Relaxed structures: Al0.5625Ga0.4375Sb/InAs on Al0.875Ga0.125Sb(001)

Each layer is strained to the substrate's lattice, and an alloy is one quasirandom cell.

Bulk Al0.5625Ga0.4375Sb, strained in its (001) plane (9 Al, 7 Ga and 16 Sb atoms), relaxed in r2SCAN+rVV10:
32
Lattice="8.7087 0 0 0 8.7087 0 0 0 12.2553" pbc="T T T"
Ga 4.359 4.36 0.774
Al 8.705 4.359 0.771
Al 4.359 8.704 0.776
Al 8.705 8.704 0.774
Sb 6.531 -0.001 2.32
Sb 2.185 4.365 2.295
Sb 6.524 4.355 2.306
Sb 2.177 8.699 2.31
Al 2.18 2.185 3.833
Ga 6.529 2.185 3.835
Ga 2.18 6.524 3.834
Ga 6.528 6.524 3.834
Sb 4.365 2.186 5.365
Sb 8.699 2.188 5.361
Sb 4.355 6.523 5.354
Sb 8.708 6.522 5.351
Ga 4.359 4.359 6.884
Ga 8.704 4.359 6.884
Al 4.359 8.705 6.888
Al 8.704 8.705 6.888
Sb 2.179 0 8.421
Sb 2.177 4.355 8.403
Sb 6.531 4.363 8.413
Sb 6.53 8.699 8.432
Al 2.179 2.183 9.953
Al 6.53 2.182 9.956
Al 2.178 6.525 9.951
Ga 6.529 6.524 9.953
Sb 0 2.179 11.493
Sb 4.355 2.187 11.5
Sb 4.364 6.522 11.49
Sb 8.699 6.53 11.482

A superlattice of the two layers (13 Al, 24 As, 11 Ga, 24 In and 24 Sb atoms), relaxed in r2SCAN:
96
Lattice="8.7087 0 0 0 8.7087 0 0 0 36.394" pbc="T T T"
Al 0 4.358 0.762
Ga 4.357 4.358 0.806
Al 4.355 8.706 0.776
Al 8.708 8.706 0.776
Sb 6.531 0 2.31
Sb 2.173 4.36 2.3
Sb 6.537 4.354 2.306
Sb 2.178 8.703 2.306
Al 2.179 2.181 3.831
Ga 6.53 2.181 3.826
Ga 2.179 6.527 3.822
Ga 6.53 6.528 3.824
Sb 0 6.525 5.345
Sb 4.354 6.525 5.346
Sb 4.366 2.184 5.358
Sb 8.698 2.185 5.357
Ga 4.36 4.36 6.875
Ga 8.703 4.36 6.875
Al 4.36 8.705 6.883
Al 8.704 8.705 6.885
Sb 2.18 0 8.416
Sb 2.177 4.354 8.395
Sb 6.531 4.362 8.405
Sb 6.529 8.7 8.427
Al 2.179 2.185 9.945
Al 2.178 6.524 9.942
Ga 6.528 6.522 9.943
Al 6.53 2.183 9.95
Sb 0.001 2.18 11.483
Sb 4.354 2.188 11.491
Sb 4.363 6.521 11.479
Sb 8.699 6.529 11.471
Ga 4.359 4.36 13.021
Al 8.705 4.36 13.016
Al 4.358 8.704 13.017
Al 8.705 8.704 13.015
Sb 2.184 4.363 14.544
Sb 2.177 8.7 14.546
Sb 6.532 0 14.557
Sb 6.524 4.354 14.554
Al 2.181 2.177 16.08
Ga 6.528 2.179 16.082
Ga 2.18 6.529 16.077
Ga 6.528 6.53 16.08
Sb 4.362 2.177 17.595
Sb 8.702 2.18 17.588
Sb 0 6.528 17.582
Sb 4.354 6.532 17.588
In 4.357 4.356 19.332
In 8.706 4.356 19.33
In 4.357 8.707 19.332
In 8.706 8.707 19.325
As 2.175 0 20.833
As 2.177 4.354 20.835
As 6.532 4.357 20.839
As 6.533 8.707 20.837
In 2.177 2.177 22.342
In 6.532 2.177 22.343
In 2.177 6.532 22.342
In 6.532 6.532 22.347
As 0 2.177 23.845
As 4.354 2.177 23.844
As 0.001 6.532 23.847
As 4.353 6.532 23.846
In 4.354 0 25.35
In 0 4.354 25.35
In 4.354 4.354 25.349
In 0 0 25.35
As 2.177 0 26.853
As 6.531 0 26.853
As 2.177 4.354 26.852
As 6.531 4.354 26.852
In 2.177 2.177 28.356
In 6.532 2.177 28.356
In 2.177 6.531 28.356
In 6.532 6.531 28.356
As 0 2.177 29.859
As 4.354 2.177 29.859
As 0 6.531 29.86
As 4.354 6.531 29.86
In 0 0 31.363
In 4.354 0 31.362
In 0 4.354 31.362
In 4.354 4.354 31.363
As 2.178 0 32.867
As 6.531 0.001 32.865
As 2.177 4.354 32.867
As 6.532 4.353 32.865
In 2.18 2.178 34.371
In 6.529 2.178 34.37
In 2.18 6.53 34.369
In 6.529 6.531 34.364
As 0 2.175 35.895
As 4.355 2.18 35.897
As 4.357 6.529 35.892
As 8.705 6.534 35.889
